Relaxed point defects in BiSbTe3 (P2/m)

Each is one defect in a periodic cell, named by the atoms that it adds and removes. Nearby atoms may have rearranged, and its site needn't be the most stable one. Unless it was free, the lattice is the bulk crystal's, which may come from another functional.

Nb in place of one Bi atom (Bi9NbSb10Te30, charge +2), loosely relaxed in r2SCAN+rVV10:
50
Lattice="-7.5208 8.677 -0.001 5.0205 4.3385 10.4199 2.5003 8.677 -10.4188" pbc="T T T"
Sb 1.264 10.822 -8.407
Bi -2.522 13.024 -8.406
Te -3.717 15.403 -6.884
Te 0.071 8.66 -6.715
Te 0.097 12.982 -6.74
Te -1.21 6.511 -3.754
Te -1.208 10.843 -3.763
Te 2.446 8.673 -3.712
Te -5.11 13.013 -3.679
Te 2.46 13.02 -3.7
Te -1.203 15.152 -3.743
Bi -2.474 8.669 -2.057
Sb 1.245 6.508 -1.974
Sb -6.273 10.823 -2.042
Sb 1.234 10.804 -2.003
Bi -2.491 13.022 -2.042
Bi 4.996 12.976 -2.048
Sb 1.242 15.172 -1.961
Bi -2.503 17.338 -2.022
Te -0.003 4.362 0.024
Te -0.001 8.686 -0.001
Te 3.761 10.856 0.016
Te -0.005 12.984 0.026
Te -3.758 15.174 0.027
Te 3.768 15.189 0.043
Te 0.007 17.354 0.001
Te -3.867 6.646 0.105
Te -7.346 8.671 0.149
Te -3.841 10.689 0.131
Sb -1.244 6.45 1.949
Nb -5.02 8.673 1.856
Bi 2.541 4.344 2.032
Bi 2.471 8.682 2.044
Sb -1.234 10.901 1.991
Sb 6.246 10.859 1.991
Sb -1.227 15.217 2.018
Bi 2.481 13.039 2.062
Te -2.713 8.667 3.453
Te 1.35 1.957 3.563
Te 1.177 6.486 3.734
Te 5.105 8.702 3.697
Te -2.417 13.018 3.715
Te 1.155 10.835 3.769
Te 1.217 15.226 3.775
Te 3.815 6.532 6.672
Te -0.101 8.675 6.737
Te -3.695 10.821 6.658
Te -0.075 13.042 6.706
Bi 2.552 8.663 8.385
Sb -1.262 10.824 8.386

Nb in place of one Bi atom (Bi9NbSb10Te30, atomic moments summing to 1.6 μB), loosely relaxed in r2SCAN+rVV10:
50
Lattice="-7.5208 8.677 -0.001 5.0205 4.3385 10.4199 2.5003 8.677 -10.4188" pbc="T T T"
Sb 1.285 10.84 -8.404
Bi -2.507 13.033 -8.398
Te -3.735 15.349 -6.875
Te 0.078 8.665 -6.715
Te 0.096 13.004 -6.721
Te -1.207 6.501 -3.76
Te -1.21 10.85 -3.767
Te 2.442 8.684 -3.71
Te -5.1 13.03 -3.687
Te 2.461 12.994 -3.701
Te -1.205 15.157 -3.732
Sb 1.245 6.501 -1.989
Bi -2.5 8.67 -2.046
Sb -6.297 10.847 -1.976
Sb 1.252 10.813 -1.999
Bi -2.495 13.012 -2.05
Bi 5.018 12.979 -2.049
Bi -2.488 17.326 -2.023
Sb 1.266 15.162 -1.927
Te 0.02 4.322 -0.024
Te -0.006 8.681 0
Te 3.74 10.85 0.003
Te 0.003 13.007 0.012
Te -3.75 15.189 0.003
Te 3.762 15.178 -0.002
Te 0.002 17.333 0.003
Te -3.836 6.614 0.071
Te -7.407 8.673 0.082
Te -3.823 10.73 0.09
Nb -5.02 8.677 1.882
Bi 2.513 4.345 2.036
Sb -1.251 6.492 1.978
Bi 2.467 8.679 2.034
Sb -1.25 10.874 2.025
Sb 6.263 10.876 2.01
Bi 2.478 13.038 2.042
Sb -1.223 15.21 2.004
Te -2.645 8.653 3.488
Te 1.326 2.008 3.571
Te 5.105 8.686 3.691
Te -2.432 13.005 3.718
Te 1.18 6.489 3.761
Te 1.172 10.833 3.773
Te 1.215 15.218 3.778
Te -3.698 10.825 6.647
Te 3.795 6.532 6.676
Te -0.092 8.674 6.734
Te -0.085 13.013 6.717
Bi 2.522 8.677 8.387
Sb -1.262 10.837 8.403

Nb in place of one Bi atom (Bi9NbSb10Te30, charge -2, atomic moments summing to 1.7 μB), loosely relaxed in r2SCAN+rVV10:
50
Lattice="-7.5208 8.677 -0.001 5.0205 4.3385 10.4199 2.5003 8.677 -10.4188" pbc="T T T"
Sb 1.295 10.856 -8.409
Bi -2.531 13.045 -8.371
Te -3.693 15.359 -6.842
Te 0.093 8.662 -6.718
Te 0.112 13.006 -6.737
Te -1.226 6.487 -3.777
Te -1.182 10.861 -3.769
Te 2.449 8.704 -3.7
Te 2.473 13.011 -3.687
Te -5.088 13.063 -3.688
Te -1.191 15.156 -3.715
Bi -2.504 8.671 -2.055
Sb 1.248 6.488 -1.996
Sb 1.29 10.813 -1.979
Bi -2.481 13.004 -2.047
Bi 5.014 13.004 -2.019
Bi -2.485 17.326 -2.008
Sb -6.292 10.839 -1.942
Sb 1.273 15.166 -1.893
Te 0.002 4.32 -0.041
Te 3.756 6.507 -0.011
Te -3.816 6.604 0.049
Te -0.011 8.687 -0.003
Te 3.759 10.836 0.015
Te 0.01 13.016 0.01
Te 3.778 15.18 0.008
Te 0.01 17.349 0.008
Te -7.409 8.677 0.061
Te -3.821 10.741 0.065
Sb -1.263 6.495 1.943
Nb -5.014 8.675 1.869
Bi 2.482 4.328 2.028
Bi 2.456 8.675 2.038
Sb -1.276 10.847 2.007
Sb 6.296 10.862 2.04
Bi 2.491 13.026 2.036
Sb -1.247 15.193 1.986
Te -2.659 8.64 3.486
Te 1.34 2.008 3.571
Te 1.16 6.49 3.75
Te 5.103 8.668 3.688
Te -2.447 12.997 3.689
Te 1.169 10.827 3.768
Te 1.211 15.21 3.768
Te 3.788 6.514 6.678
Te -0.13 8.68 6.734
Te -3.698 10.831 6.663
Te -0.099 13.026 6.725
Bi 2.489 8.677 8.366
Sb -1.279 10.849 8.423

Nb in place of one Bi atom (Bi9NbSb10Te30, charge -1, atomic moments summing to 2.3 μB), loosely relaxed in r2SCAN+rVV10:
50
Lattice="-7.5208 8.677 -0.001 5.0205 4.3385 10.4199 2.5003 8.677 -10.4188" pbc="T T T"
Sb 1.296 10.853 -8.4
Bi -2.531 13.044 -8.37
Te -3.715 15.353 -6.851
Te 0.096 8.664 -6.717
Te 0.099 13.012 -6.72
Te -1.212 6.499 -3.769
Te -1.201 10.856 -3.773
Te 2.434 8.685 -3.713
Te -5.094 13.049 -3.693
Te 2.46 12.992 -3.701
Te -1.203 15.156 -3.729
Sb 1.244 6.497 -2
Bi -2.511 8.67 -2.037
Sb -6.294 10.848 -1.963
Sb 1.27 10.814 -1.991
Bi -2.491 12.998 -2.048
Bi 5.02 12.993 -2.029
Bi -2.488 17.316 -2.015
Sb 1.274 15.157 -1.923
Te 0.013 4.319 -0.031
Te -0.007 8.684 0
Te 3.741 10.839 0.002
Te 0.012 13.02 -0.003
Te -3.753 15.191 -0.005
Te 3.766 15.174 -0.009
Te 0.009 17.343 -0.006
Te -3.82 6.611 0.064
Te -7.42 8.668 0.067
Te -3.815 10.746 0.084
Nb -5.02 8.679 1.873
Bi 2.481 4.336 2.045
Sb -1.267 6.504 1.979
Bi 2.464 8.679 2.043
Sb -1.256 10.857 2.012
Sb 6.294 10.855 2.026
Bi 2.491 13.03 2.039
Sb -1.24 15.194 1.992
Te -2.655 8.66 3.488
Te 1.33 2.005 3.581
Te 5.11 8.67 3.698
Te -2.433 13.003 3.7
Te 1.168 6.502 3.771
Te 1.181 10.832 3.779
Te 1.205 15.207 3.773
Te 3.794 6.522 6.678
Te -0.104 8.677 6.716
Te -3.688 10.831 6.651
Te -0.09 13.021 6.715
Bi 2.498 8.676 8.38
Sb -1.263 10.842 8.401

Nb in place of one Bi atom (Bi9NbSb10Te30, charge +1, atomic moments summing to 0.8 μB), relaxed in r2SCAN+rVV10:
50
Lattice="-7.5208 8.677 -0.001 5.0205 4.3385 10.4199 2.5003 8.677 -10.4188" pbc="T T T"
Sb 1.293 10.829 -8.421
Bi -2.507 13.035 -8.407
Te -3.718 15.401 -6.903
Te 0.082 8.661 -6.723
Te 0.096 12.983 -6.737
Te -1.208 6.515 -3.763
Te -1.217 10.84 -3.759
Te 2.431 8.681 -3.707
Te -5.108 13.021 -3.683
Te 2.458 13.013 -3.687
Te -1.208 15.151 -3.732
Sb 1.249 6.508 -1.984
Bi -2.488 8.668 -2.046
Sb -6.288 10.833 -2.009
Sb 1.24 10.81 -1.99
Bi -2.503 13.015 -2.044
Bi 5.007 12.973 -2.05
Bi -2.5 17.336 -2.031
Sb 1.253 15.164 -1.94
Te -0.004 4.345 0.001
Te 3.76 6.502 0.019
Te -0.005 8.685 -0.001
Te 3.75 10.853 0.006
Te -0.001 12.999 0.015
Te 3.765 15.19 0.021
Te 0.004 17.342 -0.002
Te -3.859 6.647 0.107
Te -7.367 8.658 0.108
Te -3.835 10.695 0.125
Nb -5.025 8.679 1.855
Bi 2.519 4.329 2.034
Sb -1.252 6.472 1.98
Bi 2.474 8.681 2.05
Sb -1.245 10.887 2.028
Sb 6.256 10.87 1.994
Sb -1.226 15.217 2.015
Bi 2.486 13.034 2.053
Te -2.691 8.667 3.436
Te 1.352 1.955 3.58
Te 5.103 8.697 3.7
Te -2.424 13.014 3.719
Te 1.188 6.485 3.757
Te 1.173 10.841 3.776
Te 1.219 15.214 3.769
Te -3.691 10.829 6.65
Te 3.802 6.535 6.665
Te -0.091 8.67 6.736
Te -0.077 13.034 6.717
Bi 2.532 8.673 8.373
Sb -1.253 10.824 8.395

Nb in place of one Bi atom (Bi9NbSb10Te30, charge +2), relaxed in HSE06:
50
Lattice="-7.5208 8.677 -0.001 5.0205 4.3385 10.4199 2.5003 8.677 -10.4188" pbc="T T T"
Sb 1.278 10.819 -8.425
Bi -2.52 13.033 -8.428
Te -3.708 15.44 -6.96
Te 0.087 8.658 -6.77
Te 0.102 12.974 -6.794
Te -1.194 6.514 -3.704
Te 2.432 8.67 -3.655
Te -1.191 10.836 -3.708
Te -1.186 15.138 -3.674
Te -5.127 12.993 -3.617
Te 2.452 13.033 -3.633
Sb 1.245 6.506 -1.952
Bi -2.474 8.666 -2.037
Sb -6.265 10.814 -2.022
Sb 1.235 10.794 -1.982
Bi -2.488 13.02 -2.023
Bi 4.982 12.975 -2.023
Bi -2.506 17.335 -1.992
Sb 1.243 15.176 -1.927
Te -0.015 4.374 0.031
Te 3.753 6.489 0.025
Te -0.003 8.686 -0.005
Te 3.774 10.853 0.014
Te -0.008 12.978 0.028
Te 3.766 15.191 0.047
Te 0.012 17.348 0.002
Te -3.874 6.663 0.115
Te -3.849 10.676 0.14
Te -7.326 8.673 0.155
Nb -5.022 8.676 1.791
Sb -1.26 6.446 1.936
Bi 2.537 4.329 2.011
Bi 2.471 8.687 2.021
Sb -1.247 10.907 1.98
Sb 6.258 10.872 1.976
Bi 2.483 13.041 2.034
Sb -1.23 15.222 1.998
Te -2.746 8.678 3.373
Te 1.351 1.921 3.492
Te 5.119 8.714 3.645
Te 1.159 6.487 3.67
Te 1.138 10.845 3.71
Te -2.413 13.018 3.663
Te 1.198 15.221 3.715
Te 3.838 6.533 6.733
Te -3.678 10.829 6.724
Te -0.085 13.048 6.746
Te -0.104 8.673 6.809
Bi 2.564 8.661 8.407
Sb -1.258 10.824 8.403

Nb in place of one Bi atom (Bi9NbSb10Te30, charge +1, atomic moments summing to 0.8 μB), relaxed in HSE06:
50
Lattice="-7.5208 8.677 -0.001 5.0205 4.3385 10.4199 2.5003 8.677 -10.4188" pbc="T T T"
Sb 1.306 10.831 -8.442
Bi -2.506 13.039 -8.428
Te -3.709 15.425 -6.957
Te 0.092 8.66 -6.777
Te 0.104 12.985 -6.788
Te -1.199 6.513 -3.707
Te 2.42 8.676 -3.65
Te -1.206 10.837 -3.705
Te -1.195 15.135 -3.664
Te -5.12 13.006 -3.619
Te 2.452 13.023 -3.624
Sb 1.244 6.505 -1.965
Bi -2.481 8.664 -2.027
Sb -6.287 10.829 -1.987
Sb 1.233 10.804 -1.972
Bi -2.497 13.015 -2.023
Bi 4.997 12.973 -2.027
Bi -2.5 17.331 -2.006
Sb 1.254 15.169 -1.915
Te -0.005 4.347 0.004
Te 3.757 6.502 0.014
Te -0.003 8.685 -0.003
Te 3.755 10.848 0.003
Te 0.003 13 0.011
Te 3.763 15.19 0.019
Te 0.006 17.34 -0.001
Te -3.861 6.651 0.105
Te -7.354 8.663 0.107
Te -3.844 10.687 0.121
Nb -5.028 8.679 1.797
Bi 2.513 4.323 2.011
Sb -1.265 6.479 1.966
Bi 2.47 8.683 2.025
Sb -1.252 10.891 2.006
Sb 6.269 10.883 1.976
Bi 2.483 13.039 2.025
Sb -1.227 15.217 1.995
Te -2.714 8.678 3.386
Te 1.347 1.938 3.522
Te 5.116 8.704 3.642
Te 1.168 6.488 3.698
Te 1.156 10.846 3.722
Te -2.42 13.008 3.667
Te 1.198 15.214 3.713
Te 3.819 6.535 6.732
Te -3.675 10.833 6.72
Te -0.087 8.671 6.793
Te -0.084 13.032 6.768
Bi 2.546 8.665 8.392
Sb -1.249 10.821 8.412

Nb in place of one Bi atom (Bi9NbSb10Te30, atomic moments summing to 1.6 μB), relaxed in HSE06:
50
Lattice="-7.5208 8.677 -0.001 5.0205 4.3385 10.4199 2.5003 8.677 -10.4188" pbc="T T T"
Sb 1.307 10.844 -8.424
Bi -2.505 13.045 -8.416
Te -3.722 15.377 -6.939
Te 0.103 8.665 -6.773
Te 0.1 13.006 -6.767
Te -1.191 6.498 -3.708
Te 2.415 8.678 -3.655
Te -1.198 10.843 -3.715
Te -1.192 15.14 -3.667
Te -5.119 13.015 -3.627
Te 2.453 13.004 -3.637
Sb 1.243 6.494 -1.969
Bi -2.504 8.664 -2.018
Sb -6.297 10.846 -1.951
Sb 1.247 10.807 -1.979
Bi -2.497 13.008 -2.024
Bi 5.008 12.978 -2.022
Bi -2.496 17.321 -1.998
Sb 1.273 15.166 -1.902
Te 0.015 4.325 -0.024
Te -0.003 8.68 -0.001
Te 3.748 10.846 -0.001
Te 0.004 13.009 0.009
Te -3.757 15.185 0.001
Te 3.752 15.178 -0.008
Te 0.007 17.326 -0.002
Te -3.844 6.634 0.081
Te -7.383 8.678 0.084
Te -3.838 10.713 0.096
Nb -5.027 8.68 1.815
Bi 2.499 4.328 2.021
Sb -1.269 6.509 1.977
Bi 2.473 8.681 2.013
Sb -1.26 10.87 2.001
Sb 6.287 10.887 1.99
Bi 2.481 13.039 2.01
Sb -1.231 15.216 1.981
Te -2.663 8.661 3.409
Te 1.313 1.983 3.516
Te 5.12 8.698 3.639
Te 1.163 6.497 3.71
Te 1.161 10.841 3.715
Te -2.423 12.996 3.662
Te 1.193 15.211 3.716
Te 3.816 6.533 6.733
Te -3.674 10.83 6.708
Te -0.089 8.674 6.798
Te -0.094 13.016 6.772
Bi 2.527 8.671 8.409
Sb -1.25 10.839 8.424

Nb in place of one Bi atom (Bi9NbSb10Te30, charge -1, atomic moments summing to 2.3 μB), relaxed in HSE06:
50
Lattice="-7.5208 8.677 -0.001 5.0205 4.3385 10.4199 2.5003 8.677 -10.4188" pbc="T T T"
Sb 1.317 10.859 -8.42
Bi -2.532 13.057 -8.394
Te -3.727 15.368 -6.916
Te 0.12 8.665 -6.778
Te 0.096 13.022 -6.77
Te -1.197 6.495 -3.708
Te 2.411 8.68 -3.655
Te -1.199 10.848 -3.712
Te -1.192 15.14 -3.665
Te -5.111 13.03 -3.631
Te 2.455 13 -3.636
Sb 1.242 6.485 -1.984
Bi -2.519 8.668 -2.004
Sb 1.266 10.815 -1.973
Bi -2.498 12.992 -2.017
Bi 5.022 12.993 -1.998
Bi -2.493 17.312 -1.993
Sb -6.302 10.84 -1.934
Sb 1.278 15.153 -1.905
Te 0.015 4.319 -0.034
Te -0.001 8.685 0
Te 3.736 10.84 -0.01
Te 0.02 13.029 -0.01
Te -3.753 15.191 -0.006
Te 3.75 15.173 -0.02
Te 0.011 17.333 -0.009
Te -3.827 6.62 0.073
Te -7.41 8.677 0.057
Te -3.817 10.74 0.081
Nb -5.023 8.684 1.817
Bi 2.469 4.321 2.029
Sb -1.277 6.532 1.975
Bi 2.475 8.68 2.019
Sb -1.264 10.841 1.994
Sb 6.319 10.865 2.005
Bi 2.491 13.028 2.005
Sb -1.244 15.194 1.975
Te -2.648 8.674 3.417
Te 1.305 1.993 3.524
Te 5.126 8.672 3.645
Te 1.156 6.508 3.717
Te 1.182 10.839 3.721
Te -2.429 12.991 3.65
Te 1.188 15.199 3.714
Te 3.806 6.524 6.736
Te -3.67 10.835 6.71
Te -0.089 8.682 6.783
Te -0.096 13.02 6.77
Bi 2.497 8.674 8.408
Sb -1.253 10.847 8.42

Nb in place of one Bi atom (Bi9NbSb10Te30, charge -2, atomic moments summing to 1.7 μB), loosely relaxed in HSE06:
50
Lattice="-7.5208 8.677 -0.001 5.0205 4.3385 10.4199 2.5003 8.677 -10.4188" pbc="T T T"
Sb 1.319 10.866 -8.428
Bi -2.532 13.063 -8.402
Te -3.718 15.365 -6.899
Te 0.115 8.659 -6.777
Te 0.109 13.013 -6.796
Te -1.194 6.491 -3.709
Te -1.177 10.848 -3.712
Te -1.178 15.158 -3.656
Te 2.431 8.705 -3.64
Te 2.463 13.021 -3.62
Te -5.103 13.05 -3.623
Sb 1.25 6.474 -1.975
Bi -2.513 8.667 -2.019
Sb 1.28 10.809 -1.964
Bi -2.485 12.999 -2.019
Bi 5.013 12.997 -1.994
Bi -2.492 17.33 -1.983
Sb -6.296 10.825 -1.915
Sb 1.274 15.158 -1.874
Te 0.001 4.323 -0.041
Te 3.758 6.51 -0.011
Te -7.404 8.685 0.044
Te -0.005 8.687 -0.005
Te 3.749 10.838 0.003
Te 0.013 13.021 0.009
Te 3.765 15.174 -0.003
Te 0.013 17.34 0.001
Te -3.815 6.616 0.057
Te -3.827 10.732 0.066
Nb -5.027 8.676 1.814
Sb -1.267 6.525 1.942
Bi 2.469 4.315 2.011
Bi 2.462 8.678 2.013
Sb -1.277 10.833 1.991
Sb 6.32 10.876 2.019
Bi 2.49 13.024 2.006
Sb -1.249 15.196 1.974
Te -2.645 8.649 3.395
Te 1.305 2.002 3.52
Te 5.118 8.673 3.632
Te -2.441 12.985 3.639
Te 1.149 6.496 3.697
Te 1.161 10.831 3.712
Te 1.193 15.205 3.704
Te 3.805 6.513 6.738
Te -3.678 10.834 6.718
Te -0.119 8.679 6.808
Te -0.104 13.021 6.783
Bi 2.492 8.676 8.39
Sb -1.267 10.849 8.443

W in place of one Bi atom (Bi9Sb10Te30W, charge +3), loosely relaxed in r2SCAN+rVV10:
50
Lattice="-7.5208 8.677 -0.001 5.0205 4.3385 10.4199 2.5003 8.677 -10.4188" pbc="T T T"
Sb 1.255 10.807 -8.405
Bi -2.515 13.013 -8.415
Te -3.678 15.463 -6.947
Te 0.073 8.66 -6.71
Te 0.108 12.965 -6.747
Te -1.205 10.84 -3.757
Te -1.206 15.153 -3.755
Te -1.211 6.516 -3.75
Te 2.457 8.677 -3.729
Te -5.115 12.996 -3.665
Te 2.469 13.032 -3.7
Bi -2.471 8.668 -2.05
Bi -2.483 13.029 -2.057
Bi 4.992 12.967 -2.068
Sb 1.246 6.516 -1.973
Sb -6.258 10.805 -2.039
Sb 1.242 10.803 -2.01
Sb 1.232 15.182 -1.956
Bi -2.501 17.35 -2.029
Te -0.012 4.378 0.029
Te 0 8.686 0.003
Te 3.769 10.861 0.021
Te -0.01 12.969 0.037
Te -3.756 15.174 0.035
Te 0.006 17.354 0.008
Te 3.767 15.18 0.056
Te -3.909 6.705 0.157
Te -7.283 8.678 0.224
Te -3.884 10.629 0.182
Sb -1.253 6.436 1.935
W -5.026 8.675 1.853
Bi 2.564 4.356 2.016
Bi 2.471 8.684 2.049
Sb -1.244 10.909 1.992
Sb 6.24 10.861 2
Sb -1.223 15.231 2.027
Bi 2.473 13.031 2.076
Te -2.8 8.655 3.405
Te 1.383 1.888 3.49
Te 1.167 6.482 3.724
Te 5.115 8.718 3.713
Te -2.421 13.022 3.719
Te 1.133 10.825 3.774
Te 1.219 15.232 3.779
Te -3.688 10.819 6.641
Te 3.823 6.536 6.675
Te -0.108 8.678 6.745
Te -0.069 13.047 6.698
Bi 2.562 8.662 8.384
Sb -1.253 10.834 8.374

W in place of one Bi atom (Bi9Sb10Te30W, charge +1, atomic moments summing to 1.8 μB), relaxed in r2SCAN+rVV10:
50
Lattice="-7.5208 8.677 -0.001 5.0205 4.3385 10.4199 2.5003 8.677 -10.4188" pbc="T T T"
Sb 1.29 10.822 -8.421
Bi -2.505 13.034 -8.395
Te -3.68 15.44 -6.957
Te 0.077 8.66 -6.723
Te 0.095 12.989 -6.724
Te -1.207 6.507 -3.753
Te -1.203 10.849 -3.767
Te 2.432 8.675 -3.709
Te -5.108 13.01 -3.677
Te 2.472 13.008 -3.699
Te -1.208 15.158 -3.741
Bi -2.494 13.023 -2.069
Bi 4.999 12.968 -2.064
Sb 1.248 6.505 -1.982
Bi -2.5 8.668 -2.034
Sb -6.281 10.837 -1.974
Sb 1.243 10.799 -2
Bi -2.499 17.331 -2.025
Sb 1.265 15.172 -1.928
Te -0.001 4.342 -0.007
Te 0.002 8.686 -0.001
Te 3.755 10.853 0.01
Te -0.009 12.993 0.018
Te -3.752 15.181 0.008
Te 3.761 15.172 0.001
Te 0.012 17.336 -0.007
Te -3.87 6.685 0.135
Te -7.308 8.673 0.165
Te -3.866 10.659 0.16
W -5.017 8.672 1.832
Bi 2.513 4.336 2.038
Sb -1.27 6.475 1.991
Bi 2.462 8.671 2.047
Sb -1.254 10.9 2.022
Sb 6.252 10.875 2.003
Sb -1.226 15.222 2.011
Bi 2.477 13.04 2.054
Te -2.757 8.658 3.392
Te 1.371 1.905 3.503
Te 5.112 8.705 3.7
Te -2.424 13.019 3.719
Te 1.171 6.489 3.776
Te 1.159 10.833 3.773
Te 1.213 15.219 3.782
Te -3.68 10.825 6.646
Te 3.809 6.539 6.674
Te -0.077 13.031 6.728
Te -0.093 8.681 6.75
Bi 2.536 8.672 8.377
Sb -1.254 10.833 8.406

W in place of one Bi atom (Bi9Sb10Te30W, charge -1, atomic moments summing to 1.9 μB), relaxed in r2SCAN+rVV10:
50
Lattice="-7.5208 8.677 -0.001 5.0205 4.3385 10.4199 2.5003 8.677 -10.4188" pbc="T T T"
Sb 1.298 10.84 -8.434
Bi -2.508 13.042 -8.386
Te -3.644 15.447 -6.94
Te 0.101 8.661 -6.734
Te 0.114 12.993 -6.74
Te -1.214 6.501 -3.759
Te -1.199 10.846 -3.76
Te 2.446 8.692 -3.688
Te 2.477 12.999 -3.678
Te -5.094 13.05 -3.67
Te -1.197 15.151 -3.707
Bi -2.482 13.01 -2.053
Sb 1.251 6.493 -1.985
Bi -2.5 8.676 -2.041
Sb 1.283 10.81 -1.977
Bi 5 12.995 -2.024
Bi -2.493 17.336 -2
Sb -6.292 10.84 -1.946
Sb 1.258 15.17 -1.893
Te -0.01 4.337 -0.035
Te -0.009 8.683 0.005
Te 3.757 10.842 0.015
Te 0.006 13.008 0.016
Te -3.757 15.178 0.005
Te 3.771 15.179 0.007
Te 0.02 17.336 0.007
Te -3.857 6.668 0.116
Te -7.334 8.68 0.114
Te -3.863 10.677 0.123
W -5.016 8.675 1.796
Bi 2.492 4.331 2.023
Sb -1.272 6.488 1.951
Sb -1.279 10.851 2.018
Sb 6.297 10.867 2.015
Sb -1.238 15.2 1.999
Bi 2.466 8.669 2.055
Bi 2.484 13.026 2.051
Te -2.757 8.649 3.392
Te 1.378 1.919 3.486
Te 5.12 8.683 3.69
Te -2.447 12.998 3.696
Te 1.161 6.49 3.758
Te 1.173 10.83 3.774
Te 1.218 15.214 3.773
Te 3.772 6.524 6.684
Te -3.694 10.83 6.674
Te -0.099 13.035 6.738
Te -0.13 8.683 6.752
Bi 2.492 8.678 8.357
Sb -1.271 10.855 8.422

W in place of one Bi atom (Bi9Sb10Te30W, charge -3, atomic moments summing to 1.9 μB), relaxed in r2SCAN+rVV10:
50
Lattice="-7.5208 8.677 -0.001 5.0205 4.3385 10.4199 2.5003 8.677 -10.4188" pbc="T T T"
Sb 1.278 10.868 -8.437
Bi -2.525 13.047 -8.404
Te -3.623 15.442 -6.922
Te 0.105 12.967 -6.755
Te 0.091 8.643 -6.736
Te -1.252 6.511 -3.787
Te -1.175 10.862 -3.759
Te 2.443 8.741 -3.691
Te -5.106 13.091 -3.669
Te -1.192 15.151 -3.705
Te 2.508 13.021 -3.641
Bi -2.503 8.68 -2.065
Sb 1.234 6.482 -1.999
Sb 1.307 10.791 -1.967
Bi -2.471 13.011 -2.049
Bi 5.039 12.986 -2.002
Bi -2.482 17.319 -2.01
Sb -6.29 10.852 -1.902
Sb 1.296 15.134 -1.837
Te -0.021 4.338 -0.047
Te 3.73 6.495 -0.02
Te -0.025 8.681 0.009
Te 3.77 10.835 0.024
Te -0.005 13.004 0.026
Te 3.796 15.193 0.014
Te 0.003 17.339 0.005
Te -3.845 6.659 0.095
Te -7.321 8.693 0.126
Te -3.852 10.663 0.128
W -4.998 8.657 1.817
Bi 2.49 4.312 2.008
Sb -1.274 6.501 1.957
Bi 2.45 8.675 2.039
Sb -1.267 10.868 2.01
Sb 6.304 10.883 2.028
Bi 2.494 13.034 2.035
Sb -1.256 15.203 1.975
Te -2.78 8.612 3.394
Te 1.423 1.894 3.48
Te 1.155 6.474 3.745
Te 5.105 8.665 3.669
Te -2.454 12.988 3.68
Te 1.167 10.83 3.764
Te 1.213 15.208 3.756
Te 3.777 6.522 6.696
Te -3.692 10.822 6.674
Te -0.163 8.711 6.772
Te -0.113 13.054 6.753
Bi 2.469 8.684 8.342
Sb -1.264 10.863 8.446

W in place of one Bi atom (Bi9Sb10Te30W, charge -2, atomic moments summing to 1.4 μB), relaxed in r2SCAN+rVV10:
50
Lattice="-7.5208 8.677 -0.001 5.0205 4.3385 10.4199 2.5003 8.677 -10.4188" pbc="T T T"
Sb 1.277 10.843 -8.433
Bi -2.521 13.042 -8.405
Te -3.631 15.44 -6.932
Te 0.094 8.65 -6.744
Te 0.097 12.969 -6.748
Te -1.234 6.518 -3.788
Te -1.196 10.854 -3.776
Te 2.435 8.712 -3.708
Te 2.501 12.989 -3.666
Te -5.104 13.082 -3.683
Te -1.192 15.15 -3.729
Bi -2.507 8.676 -2.063
Bi -2.476 13.008 -2.072
Sb 1.245 6.5 -2.007
Sb 1.297 10.792 -1.979
Bi 5.044 12.98 -2.025
Bi -2.467 17.311 -2.026
Sb -6.287 10.863 -1.917
Sb 1.297 15.118 -1.866
Te -0.007 4.327 -0.058
Te 3.749 6.502 -0.021
Te -0.028 8.681 0.008
Te 3.756 10.831 0.004
Te -0.005 13.002 0.013
Te 3.787 15.183 -0.01
Te 0.01 17.322 -0.012
Te -3.844 6.658 0.102
Te -7.326 8.689 0.111
Te -3.844 10.663 0.131
W -5.004 8.656 1.811
Bi 2.495 4.307 2.006
Sb -1.268 6.485 1.964
Bi 2.447 8.672 2.033
Sb -1.252 10.867 2.03
Sb 6.304 10.856 2.019
Bi 2.491 13.028 2.025
Sb -1.243 15.198 1.971
Te -2.794 8.601 3.383
Te 1.424 1.886 3.481
Te 1.161 6.474 3.749
Te 5.112 8.679 3.676
Te -2.445 12.998 3.687
Te 1.176 10.831 3.769
Te 1.209 15.198 3.754
Te 3.782 6.523 6.69
Te -0.134 8.693 6.743
Te -3.676 10.82 6.657
Te -0.102 13.029 6.727
Bi 2.483 8.685 8.345
Sb -1.237 10.851 8.399

W in place of one Bi atom (Bi9Sb10Te30W, atomic moments summing to 2.5 μB), loosely relaxed in r2SCAN+rVV10:
50
Lattice="-7.5208 8.677 -0.001 5.0205 4.3385 10.4199 2.5003 8.677 -10.4188" pbc="T T T"
Sb 1.301 10.834 -8.425
Bi -2.513 13.034 -8.386
Te -3.674 15.43 -6.916
Te 0.092 8.663 -6.725
Te 0.106 13.001 -6.72
Te -1.21 6.504 -3.761
Te -1.211 10.848 -3.768
Te 2.437 8.678 -3.706
Te -5.09 13.049 -3.686
Te 2.472 12.988 -3.702
Te -1.208 15.152 -3.727
Bi -2.485 13.016 -2.054
Sb 1.244 6.505 -1.987
Bi -2.501 8.67 -2.035
Sb 1.251 10.804 -1.989
Sb -6.288 10.851 -1.976
Bi 5.004 12.975 -2.036
Bi -2.493 17.328 -2.008
Sb 1.264 15.156 -1.922
Te 0 4.332 -0.018
Te 0 8.686 0.004
Te 3.738 10.845 0.005
Te 0.005 13.013 0.008
Te -3.751 15.187 0.007
Te 3.764 15.172 -0.001
Te 0.013 17.335 -0.001
Te -3.859 6.662 0.117
Te -7.349 8.675 0.122
Te -3.853 10.692 0.13
W -5.017 8.677 1.805
Bi 2.496 4.344 2.034
Sb -1.275 6.497 1.985
Sb -1.259 10.865 2.009
Sb 6.286 10.868 2.006
Sb -1.231 15.202 2.008
Bi 2.471 8.675 2.057
Bi 2.48 13.032 2.055
Te -2.742 8.669 3.442
Te 1.368 1.931 3.516
Te 5.122 8.683 3.704
Te -2.438 13.006 3.704
Te 1.162 6.501 3.775
Te 1.171 10.825 3.783
Te 1.207 15.217 3.784
Te 3.793 6.524 6.679
Te -0.109 8.677 6.725
Te -3.687 10.825 6.657
Te -0.087 13.031 6.725
Bi 2.521 8.663 8.364
Sb -1.259 10.837 8.402
